Relaxed crystal structures

Ti4Co3 (R-3), relaxed in r2SCAN:
{"group": "R-3", "cell": {"a": 11.304, "c": 5.236}, "sites": [["Ti", "3a", 0, 0, 0], ["Ti", "3b", 0, 0, 0.5], ["Ti", "18f", 0.0489, 0.2436, 0.1691], ["Co", "18f", 0.048, 0.237, 0.6721]]}

Ti3MnCo4 (Im-3m), relaxed in r2SCAN:
{"group": "Im-3m", "cell": {"a": 5.902}, "sites": [["Mn", "2a", 0, 0, 0], ["Ti", "6b", 0, 0.5, 0.5], ["Co", "8c", 0.25, 0.25, 0.25]]}
